Relaxed structures from a DFT study of the Ga vacancy at the threading mixed (a+c) dislocation in GaN (P63mc)

They can include metastable forms and reference structures, such as a clean host or a free molecule. Learned potentials proposed many of the starting structures, and made any amorphous part.

The defect in the dipole's cell (Ga335N336, charge -1), relaxed in r2SCAN:
671
Lattice="19.2073 -19.3712 2.4399 18.9034 19.3712 -3.2153 0 0 10.3674" pbc="T T T"
N 21.716 9.215 -1.767
N 16.973 11.987 -1.828
N 23.344 11.996 -1.781
N 20.181 11.982 -1.733
N 15.514 14.839 -1.722
N 18.746 14.766 -1.612
N 21.932 14.762 -1.611
Ga 28.043 7.454 -1.511
Ga 13.688 10.164 -1.541
Ga 15.301 7.287 -1.371
Ga 26.453 10.166 -1.369
N 20.634 17.534 -1.398
N 17.458 17.567 -1.384
Ga 16.902 10.111 -1.252
Ga 15.356 12.941 -1.264
Ga 24.914 7.428 -1.204
Ga 23.303 10.159 -1.171
Ga 24.943 12.916 -1.175
Ga 26.617 4.723 -1.139
Ga 18.552 7.346 -1.134
Ga 21.759 7.387 -1.084
Ga 20.121 10.13 -1.132
Ga 18.584 12.893 -1.092
Ga 21.782 12.906 -1.069
Ga 23.508 4.649 -0.951
Ga 20.335 4.61 -0.921
Ga 17.168 15.69 -0.938
Ga 20.37 15.669 -0.903
Ga 28.587 2.097 -0.818
Ga 22.298 1.864 -0.657
Ga 25.451 1.918 -0.725
Ga 19.086 18.448 -0.674
Ga 35.343 0.984 -0.592
Ga 32.199 1.28 -0.607
Ga 19.138 1.821 -0.638
Ga 30.318 -0.498 -0.523
Ga 27.345 -0.798 -0.403
N 32.57 4.789 -0.37
N 7.081 4.641 -0.274
Ga 12.849 0.538 -0.128
Ga 34.17 3.79 -0.104
N 10.356 4.574 -0.106
N 8.865 7.396 -0.061
Ga 29.475 -3.482 0.007
Ga 9.882 0.841 0.036
Ga 3.569 0.919 0.071
Ga 6.733 0.913 0.051
N 10.537 10.206 0.098
N 12.125 7.317 0.229
Ga 16.791 -3.799 0.308
Ga 5.446 3.697 0.273
Ga 8.656 3.666 0.338
N 29.555 4.807 0.26
N 31.447 -4.269 0.38
N 13.728 4.399 0.416
N 27.982 7.477 0.429
N 13.741 10.153 0.434
Ga 7.214 6.473 0.455
Ga 11.929 3.576 0.564
Ga 10.431 6.416 0.646
N 15.337 7.27 0.601
N 26.408 10.188 0.575
Ga 31.329 -6.25 0.72
N 12.204 -4.769 0.726
Ga 31.188 4.083 0.715
N 24.892 7.423 0.741
N 16.928 10.115 0.714
N 15.402 12.964 0.705
Ga 15.4 -6.585 0.83
N 26.591 4.699 0.802
N 18.57 7.326 0.829
N 20.122 10.133 0.825
N 23.282 10.169 0.778
N 24.899 12.948 0.774
N 10.645 -7.433 0.885
N 17.127 4.498 0.924
Ga 29.608 6.61 0.881
N 21.761 7.376 0.87
Ga 12.087 9.204 0.88
N 18.587 12.914 0.868
N 21.758 12.929 0.885
N 20.36 4.58 1.039
N 23.518 4.628 1
Ga 13.677 6.287 1.029
N 17.164 15.722 1.028
Ga 13.847 -9.267 1.072
N 33.497 -1.644 1.076
N 28.641 2.021 1.133
Ga 28.021 9.278 1.06
Ga 13.737 12.004 1.116
N 20.338 15.703 1.053
N 7.554 -7.384 1.24
Ga 13.847 -4.057 1.183
N 25.482 1.887 1.232
Ga 15.288 9.159 1.209
Ga 12.279 -6.581 1.334
N 9.227 -4.664 1.271
Ga 33.139 -3.531 1.329
N 32.238 1.351 1.334
N 16.005 1.637 1.344
N 19.163 1.778 1.32
N 22.325 1.835 1.3
Ga 26.503 6.538 1.308
Ga 24.882 9.252 1.343
N 19.044 18.49 1.281
N 30.302 -0.506 1.404
N 35.361 1.028 1.369
Ga 28.193 3.845 1.393
Ga 16.957 6.392 1.408
Ga 18.517 9.193 1.42
Ga 16.949 11.971 1.391
Ga 10.695 -9.237 1.5
N 6.164 -4.606 1.507
N 27.346 -0.825 1.541
Ga 20.192 6.447 1.548
Ga 23.372 6.481 1.514
Ga 21.721 9.224 1.463
Ga 20.166 11.973 1.494
Ga 23.345 11.992 1.453
Ga 15.509 14.786 1.506
N 11.2 -1.985 1.564
N 21.072 -0.966 1.633
N 24.229 -0.921 1.581
Ga 15.593 3.512 1.577
Ga 18.725 14.738 1.612
Ga 21.912 14.745 1.618
N 8.058 -1.85 1.691
N 14.759 -1.368 1.697
N 17.897 -1.058 1.708
Ga 18.807 3.649 1.734
Ga 25.133 3.739 1.662
Ga 9.167 -6.503 1.783
N 4.898 -1.832 1.777
Ga 35.146 -0.854 1.808
N 12.83 0.568 1.802
Ga 21.995 3.697 1.753
N 34.145 3.872 1.83
Ga 17.435 17.531 1.841
Ga 20.605 17.511 1.83
Ga 10.832 -3.822 1.851
N 23.015 -3.713 1.9
N 26.204 -3.673 1.891
N 29.386 -3.505 1.931
Ga 32.108 -0.578 1.91
Ga 27.142 1.046 1.945
N 19.865 -3.751 1.998
N 3.595 0.941 2.026
N 6.757 0.939 2.005
N 9.895 0.881 1.987
Ga 23.964 0.949 2.008
Ga 30.347 1.465 2.005
N 23.07 -14.726 2.132
N 24.817 -6.466 2.128
Ga 7.769 -3.708 2.142
Ga 17.665 0.83 2.091
Ga 20.802 0.908 2.054
Ga 33.847 2.018 2.147
N 19.902 -14.72 2.204
N 24.829 -11.97 2.25
N 23.27 -9.228 2.246
N 21.622 -6.49 2.166
N 16.767 -3.882 2.244
Ga 29.024 -1.655 2.242
Ga 14.652 0.577 2.243
N 5.469 3.717 2.23
N 21.631 -11.981 2.271
N 26.491 -9.2 2.302
N 28.068 -6.415 2.26
Ga 4.635 -3.692 2.272
Ga 22.711 -1.842 2.341
Ga 25.872 -1.795 2.304
N 8.685 3.697 2.3
N 16.787 -14.653 2.398
N 18.477 -11.967 2.436
N 20.094 -9.248 2.352
N 18.473 -6.539 2.362
Ga 19.551 -1.885 2.417
Ga 12.876 -1.399 2.404
Ga 9.705 -1.003 2.39
N 7.233 6.485 2.415
Ga 16.389 -2.036 2.523
Ga 3.348 -0.925 2.512
Ga 6.521 -0.93 2.463
N 11.959 3.594 2.52
N 31.068 3.78 2.53
Ga 19.61 -18.452 2.554
N 16.939 -9.255 2.618
Ga 24.656 -4.586 2.607
N 10.466 6.428 2.612
Ga 21.477 -15.684 2.738
N 31.397 -6.317 2.738
Ga 21.486 -4.624 2.66
Ga 27.913 -4.499 2.651
Ga 11.562 1.7 2.716
Ga 8.385 1.819 2.733
Ga 5.212 1.85 2.725
N 15.338 -11.932 2.757
Ga 23.243 -7.37 2.817
N 15.341 -6.558 2.768
Ga 18.386 -4.684 2.844
Ga 2.045 1.845 2.755
N 29.546 6.551 2.819
Ga 18.34 -15.674 2.856
Ga 20.065 -12.918 2.947
Ga 23.226 -12.906 2.855
Ga 21.701 -10.152 2.931
Ga 24.881 -10.121 2.9
Ga 20.091 -7.41 2.937
Ga 26.455 -7.32 2.861
Ga 7.1 4.615 2.948
Ga 32.674 4.693 2.877
N 12.126 9.192 2.851
Ga 28.093 -10.105 3.03
N 13.789 -9.236 3.012
N 13.726 -3.778 3.002
N 13.74 6.291 3.007
N 27.972 9.25 3.001
Ga 18.556 -10.161 3.117
Ga 29.695 -7.265 3.129
Ga 10.361 4.534 3.107
N 13.76 12.033 3.066
Ga 16.941 -12.883 3.185
N 12.206 -11.889 3.201
Ga 16.971 -7.438 3.23
Ga 8.852 7.384 3.155
N 15.325 9.154 3.177
N 12.216 -6.525 3.274
Ga 15.318 -4.72 3.324
N 33.204 -3.533 3.292
N 28.097 3.754 3.331
N 26.448 6.496 3.251
N 24.854 9.237 3.29
Ga 10.492 10.201 3.32
Ga 15.416 -10.14 3.449
N 10.639 -9.202 3.441
N 16.987 6.371 3.373
Ga 12.083 7.301 3.44
N 18.535 9.19 3.38
N 21.716 9.215 3.416
N 16.97 11.989 3.357
N 23.343 11.997 3.403
N 15.541 3.516 3.519
Ga 29.698 4.754 3.506
N 20.184 6.424 3.505
N 23.339 6.452 3.464
N 20.179 11.984 3.451
N 15.441 14.843 3.481
Ga 13.832 -12.798 3.6
Ga 31.643 -4.6 3.592
N 25.067 3.689 3.608
N 18.725 14.767 3.573
N 21.925 14.763 3.573
Ga 13.842 -7.442 3.67
N 9.107 -6.461 3.726
N 18.768 3.617 3.693
N 21.945 3.655 3.707
Ga 13.766 4.418 3.652
Ga 28.043 7.454 3.673
Ga 13.694 10.153 3.667
N 10.736 -3.739 3.786
N 35.105 -0.826 3.763
N 32.095 -0.586 3.848
Ga 15.305 7.283 3.815
Ga 26.453 10.166 3.814
N 20.627 17.534 3.786
N 17.442 17.563 3.798
Ga 12.268 -10.103 3.87
N 27.078 0.99 3.903
N 30.291 1.355 3.943
Ga 16.901 10.11 3.933
Ga 15.343 12.934 3.926
Ga 12.352 -4.725 3.972
N 17.616 0.787 4.041
N 20.746 0.859 4.008
N 23.898 0.898 3.964
Ga 26.617 4.721 4.044
Ga 18.552 7.345 4.05
Ga 24.914 7.427 3.979
Ga 23.303 10.16 4.012
Ga 24.942 12.917 4.009
Ga 10.711 -7.414 4.129
N 7.703 -3.659 4.088
N 33.842 2.09 4.094
Ga 17.087 4.55 4.138
Ga 21.759 7.388 4.099
Ga 20.12 10.131 4.051
Ga 18.58 12.894 4.094
Ga 21.78 12.906 4.116
N 4.585 -3.652 4.223
N 28.958 -1.741 4.199
N 14.614 0.547 4.177
Ga 23.508 4.649 4.232
Ga 17.132 15.687 4.243
N 22.651 -1.894 4.295
N 25.814 -1.849 4.258
Ga 33.464 -1.757 4.31
N 12.822 -1.327 4.339
N 9.645 -0.952 4.349
Ga 20.335 4.61 4.263
Ga 20.358 15.669 4.28
N 19.494 -1.94 4.372
N 6.463 -0.885 4.419
Ga 28.588 2.09 4.366
N 19.632 -18.424 4.511
Ga 7.58 -7.384 4.481
Ga 9.257 -4.69 4.515
N 16.384 -2.115 4.473
N 3.298 -0.884 4.466
Ga 19.138 1.821 4.545
Ga 22.297 1.864 4.527
Ga 25.45 1.917 4.457
Ga 19.075 18.445 4.511
N 21.425 -4.668 4.611
N 24.612 -4.628 4.563
N 27.871 -4.572 4.609
Ga 35.332 0.968 4.59
Ga 32.199 1.255 4.581
Ga 15.984 1.713 4.567
N 21.494 -15.663 4.692
Ga 6.157 -4.622 4.743
Ga 30.3 -0.518 4.66
N 11.498 1.78 4.674
N 1.996 1.885 4.708
N 5.167 1.888 4.68
N 8.344 1.864 4.689
N 18.345 -15.644 4.805
N 23.233 -12.894 4.809
N 23.212 -7.392 4.772
N 26.444 -7.349 4.825
N 18.303 -4.743 4.788
Ga 11.148 -2.072 4.798
Ga 24.21 -0.893 4.812
Ga 27.337 -0.802 4.776
N 32.571 4.789 4.814
N 20.056 -12.904 4.897
N 21.681 -10.154 4.882
N 24.88 -10.126 4.857
N 20.04 -7.432 4.884
Ga 8.026 -1.883 4.918
Ga 14.732 -1.285 4.935
Ga 17.879 -0.997 4.93
Ga 21.052 -0.929 4.86
N 7.078 4.636 4.91
N 28.112 -10.117 4.994
Ga 4.868 -1.854 5.006
N 16.912 -12.86 5.127
N 18.517 -10.162 5.061
N 29.726 -7.295 5.094
Ga 22.998 -3.682 5.129
Ga 26.193 -3.645 5.125
Ga 12.849 0.537 5.056
Ga 34.167 3.782 5.078
N 10.356 4.57 5.078
N 8.856 7.382 5.122
N 16.899 -7.47 5.173
Ga 19.854 -3.712 5.231
Ga 9.881 0.841 5.22
Ga 6.732 0.912 5.234
Ga 18.095 -17.506 5.273
N 15.197 -4.812 5.262
Ga 29.368 -3.5 5.28
Ga 3.567 0.918 5.255
N 10.508 10.168 5.287
Ga 19.954 -14.756 5.439
Ga 23.106 -14.751 5.362
N 15.36 -10.156 5.39
Ga 21.623 -6.463 5.398
Ga 24.802 -6.433 5.356
N 31.347 -4.432 5.447
N 29.555 4.811 5.443
N 12.124 7.308 5.414
N 13.767 -12.834 5.539
Ga 21.662 -11.991 5.504
Ga 24.841 -11.975 5.476
Ga 23.278 -9.215 5.476
Ga 26.478 -9.188 5.525
Ga 28.033 -6.376 5.486
Ga 16.789 -3.799 5.491
Ga 5.444 3.695 5.457
Ga 8.655 3.664 5.521
Ga 16.86 -14.706 5.639
Ga 20.122 -9.239 5.589
N 13.766 -7.477 5.61
Ga 18.496 -6.51 5.602
N 13.731 4.394 5.601
Ga 7.209 6.467 5.639
N 27.982 7.479 5.612
N 13.758 10.125 5.632
Ga 18.529 -11.986 5.675
Ga 11.929 3.574 5.748
N 12.205 -10.131 5.81
Ga 10.429 6.413 5.828
N 15.343 7.259 5.786
N 26.408 10.188 5.759
Ga 16.988 -9.265 5.859
N 12.203 -4.768 5.91
Ga 31.187 4.085 5.897
N 24.891 7.425 5.925
N 16.931 10.11 5.898
N 15.397 12.957 5.894
Ga 15.405 -11.969 5.998
Ga 15.399 -6.585 6.013
Ga 31.288 -6.35 6.034
N 26.589 4.703 5.985
N 18.571 7.325 6.013
N 20.123 10.133 6.008
N 23.282 10.17 5.962
N 24.899 12.948 5.957
N 10.645 -7.432 6.069
N 17.128 4.495 6.108
Ga 29.608 6.613 6.065
N 21.76 7.377 6.053
Ga 12.086 9.206 6.053
N 18.586 12.912 6.054
N 21.758 12.928 6.069
N 20.359 4.58 6.223
N 23.514 4.631 6.183
Ga 13.677 6.285 6.211
Ga 28.021 9.279 6.244
N 17.177 15.727 6.205
N 20.342 15.704 6.236
Ga 13.847 -9.267 6.256
N 33.442 -1.731 6.281
N 28.635 2.031 6.314
Ga 13.678 12.041 6.271
Ga 12.275 -11.928 6.444
N 7.553 -7.383 6.424
Ga 13.846 -4.057 6.368
N 25.47 1.899 6.413
Ga 15.288 9.153 6.39
Ga 12.279 -6.581 6.518
N 9.226 -4.664 6.455
N 35.348 1.012 6.547
N 32.237 1.34 6.517
N 16.004 1.636 6.528
N 19.161 1.778 6.504
N 22.32 1.837 6.484
Ga 26.502 6.541 6.491
Ga 24.882 9.253 6.527
N 19.05 18.492 6.465
Ga 32.946 -3.636 6.571
N 30.273 -0.492 6.585
Ga 28.192 3.853 6.575
Ga 16.958 6.389 6.592
Ga 18.518 9.193 6.603
Ga 21.721 9.225 6.647
Ga 16.941 11.967 6.571
Ga 23.346 11.992 6.637
Ga 10.695 -9.236 6.683
N 6.161 -4.606 6.691
N 11.199 -1.984 6.748
N 27.307 -0.786 6.716
Ga 20.192 6.447 6.732
Ga 23.371 6.483 6.698
Ga 20.166 11.972 6.677
Ga 15.526 14.769 6.683
N 21.066 -0.965 6.817
N 24.214 -0.917 6.765
Ga 15.589 3.512 6.759
Ga 25.128 3.747 6.846
Ga 18.731 14.738 6.792
Ga 21.915 14.745 6.801
N 8.056 -1.849 6.875
N 14.757 -1.369 6.881
N 17.894 -1.058 6.892
Ga 18.806 3.648 6.918
Ga 21.993 3.698 6.937
Ga 9.166 -6.502 6.967
Ga 10.831 -3.822 7.035
N 4.895 -1.832 6.961
Ga 35.116 -0.877 6.981
N 12.829 0.568 6.986
N 34.145 3.866 7.012
Ga 17.439 17.534 7.022
Ga 20.608 17.511 7.012
N 22.994 -3.713 7.084
N 26.152 -3.672 7.075
N 29.205 -3.409 7.106
Ga 32.081 -0.595 7.09
Ga 27.126 1.067 7.127
N 18.044 -17.46 7.226
N 19.857 -3.751 7.182
N 3.592 0.941 7.21
N 6.756 0.939 7.189
N 9.895 0.882 7.171
Ga 20.799 0.909 7.238
Ga 23.959 0.952 7.191
Ga 30.342 1.467 7.184
N 23.068 -14.727 7.316
N 21.617 -6.492 7.35
N 24.807 -6.469 7.314
Ga 7.768 -3.707 7.326
Ga 17.663 0.83 7.275
Ga 33.843 2.011 7.33
N 19.899 -14.723 7.388
N 24.826 -11.972 7.434
N 23.266 -9.231 7.43
N 28.059 -6.409 7.448
N 16.764 -3.883 7.428
Ga 28.969 -1.615 7.437
Ga 14.651 0.577 7.427
N 5.469 3.718 7.415
N 21.629 -11.983 7.454
N 20.092 -9.25 7.536
N 26.484 -9.205 7.486
N 18.471 -6.54 7.546
Ga 4.631 -3.691 7.455
Ga 22.703 -1.842 7.525
Ga 25.861 -1.793 7.481
N 8.685 3.699 7.484
N 16.784 -14.657 7.582
N 18.476 -11.969 7.62
Ga 19.547 -1.885 7.601
Ga 12.875 -1.398 7.587
Ga 9.704 -1.002 7.574
Ga 6.519 -0.93 7.647
N 7.234 6.488 7.6
Ga 19.606 -18.455 7.739
Ga 16.387 -2.036 7.707
Ga 3.344 -0.925 7.696
N 11.958 3.596 7.704
N 31.069 3.781 7.711
N 16.938 -9.256 7.801
Ga 21.475 -4.625 7.844
Ga 24.633 -4.588 7.791
Ga 27.889 -4.485 7.845
N 10.465 6.431 7.796
Ga 21.476 -15.685 7.922
N 15.338 -11.933 7.941
N 31.379 -6.505 7.903
Ga 11.561 1.701 7.9
Ga 2.042 1.844 7.938
Ga 8.384 1.82 7.916
Ga 5.211 1.851 7.909
Ga 18.336 -15.679 8.04
Ga 23.224 -12.907 8.039
Ga 23.239 -7.374 8.001
Ga 26.455 -7.32 8.041
N 15.34 -6.559 7.952
Ga 18.382 -4.685 8.028
N 29.547 6.551 8.003
N 12.124 9.198 8.031
Ga 20.063 -12.92 8.131
Ga 21.698 -10.154 8.115
Ga 24.877 -10.123 8.083
Ga 20.089 -7.412 8.121
Ga 7.1 4.618 8.132
Ga 32.676 4.691 8.06
Ga 28.082 -10.12 8.215
N 13.789 -9.236 8.196
N 13.726 -3.779 8.186
N 13.737 6.295 8.19
N 27.972 9.25 8.185
Ga 18.554 -10.163 8.301
Ga 29.72 -7.27 8.32
Ga 10.36 4.536 8.29
Ga 8.854 7.389 8.339
N 13.748 12.064 8.265
Ga 16.94 -12.886 8.369
N 12.207 -11.888 8.385
Ga 16.969 -7.44 8.414
N 26.448 6.497 8.435
N 15.321 9.162 8.364
N 12.216 -6.525 8.458
Ga 15.316 -4.721 8.508
N 33.32 -3.425 8.526
N 28.096 3.759 8.513
N 24.855 9.237 8.473
Ga 10.501 10.216 8.493
Ga 15.416 -10.141 8.633
N 10.639 -9.202 8.624
N 16.984 6.373 8.558
N 23.339 6.452 8.648
Ga 12.082 7.306 8.62
N 18.534 9.19 8.564
N 15.538 3.517 8.702
Ga 29.7 4.753 8.69
N 20.184 6.424 8.689
Ga 13.833 -12.799 8.784
N 25.067 3.69 8.793
Ga 13.764 4.421 8.834
Ga 13.842 -7.443 8.854
N 9.107 -6.461 8.91
N 35.13 -0.797 8.934
N 18.768 3.618 8.877
N 21.945 3.656 8.891
N 10.736 -3.738 8.97
N 32.097 -0.548 9.021
Ga 12.269 -10.103 9.054
N 23.9 0.9 9.148
N 27.079 0.995 9.09
N 30.291 1.375 9.127
Ga 12.352 -4.725 9.155
N 17.616 0.788 9.225
N 20.747 0.86 9.192
Ga 10.711 -7.414 9.313
N 7.703 -3.658 9.271
N 33.849 2.1 9.28
Ga 17.085 4.551 9.321
N 4.587 -3.652 9.406
N 25.824 -1.843 9.442
N 28.975 -1.714 9.406
N 14.614 0.548 9.36
N 22.655 -1.893 9.48
Ga 33.486 -1.676 9.499
N 12.822 -1.327 9.523
N 9.645 -0.952 9.533
N 19.496 -1.94 9.556
N 3.3 -0.883 9.65
N 6.464 -0.884 9.603
N 19.627 -18.427 9.695
Ga 7.58 -7.384 9.665
Ga 9.257 -4.69 9.698
N 16.384 -2.115 9.657
Ga 15.984 1.714 9.75
N 21.43 -4.666 9.796
N 24.625 -4.623 9.752
N 27.911 -4.547 9.818
N 21.493 -15.664 9.876
Ga 6.158 -4.622 9.926
N 11.499 1.782 9.858
N 1.999 1.887 9.892
N 5.169 1.89 9.863
N 8.345 1.865 9.873
N 18.342 -15.649 9.989
N 23.233 -12.893 9.993
N 24.883 -10.122 10.042
N 23.216 -7.39 9.956
N 26.454 -7.34 10.008
N 18.306 -4.742 9.973
Ga 11.148 -2.071 9.982
Ga 21.055 -0.929 10.044
Ga 24.216 -0.892 9.994
N 20.056 -12.905 10.081
N 21.682 -10.153 10.066
N 20.042 -7.432 10.068
Ga 8.027 -1.883 10.102
Ga 14.733 -1.284 10.119
Ga 17.88 -0.996 10.114
N 18.518 -10.163 10.245
N 28.115 -10.108 10.185
Ga 4.87 -1.854 10.189
N 16.912 -12.862 10.31
N 29.746 -7.266 10.31
Ga 23.005 -3.68 10.313
Ga 26.213 -3.635 10.3
N 16.9 -7.47 10.356
N 15.198 -4.812 10.446
Ga 19.857 -3.711 10.415
Ga 18.086 -17.514 10.453
Ga 23.106 -14.751 10.545
Ga 24.808 -6.43 10.537
Ga 19.952 -14.759 10.622
N 15.36 -10.157 10.574
Ga 21.625 -6.462 10.581
N 13.768 -12.836 10.723
Ga 21.662 -11.991 10.687
Ga 24.841 -11.973 10.659
Ga 23.279 -9.214 10.659
Ga 26.481 -9.181 10.707
Ga 28.044 -6.361 10.66
Ga 16.858 -14.709 10.822
Ga 20.122 -9.238 10.772
N 13.767 -7.477 10.794
Ga 18.497 -6.51 10.786
Ga 18.529 -11.987 10.859
N 12.206 -10.131 10.993
Ga 16.988 -9.265 11.043
Ga 15.405 -11.969 11.182
Ga 12.276 -11.929 11.628
N 18.052 -17.453 12.408
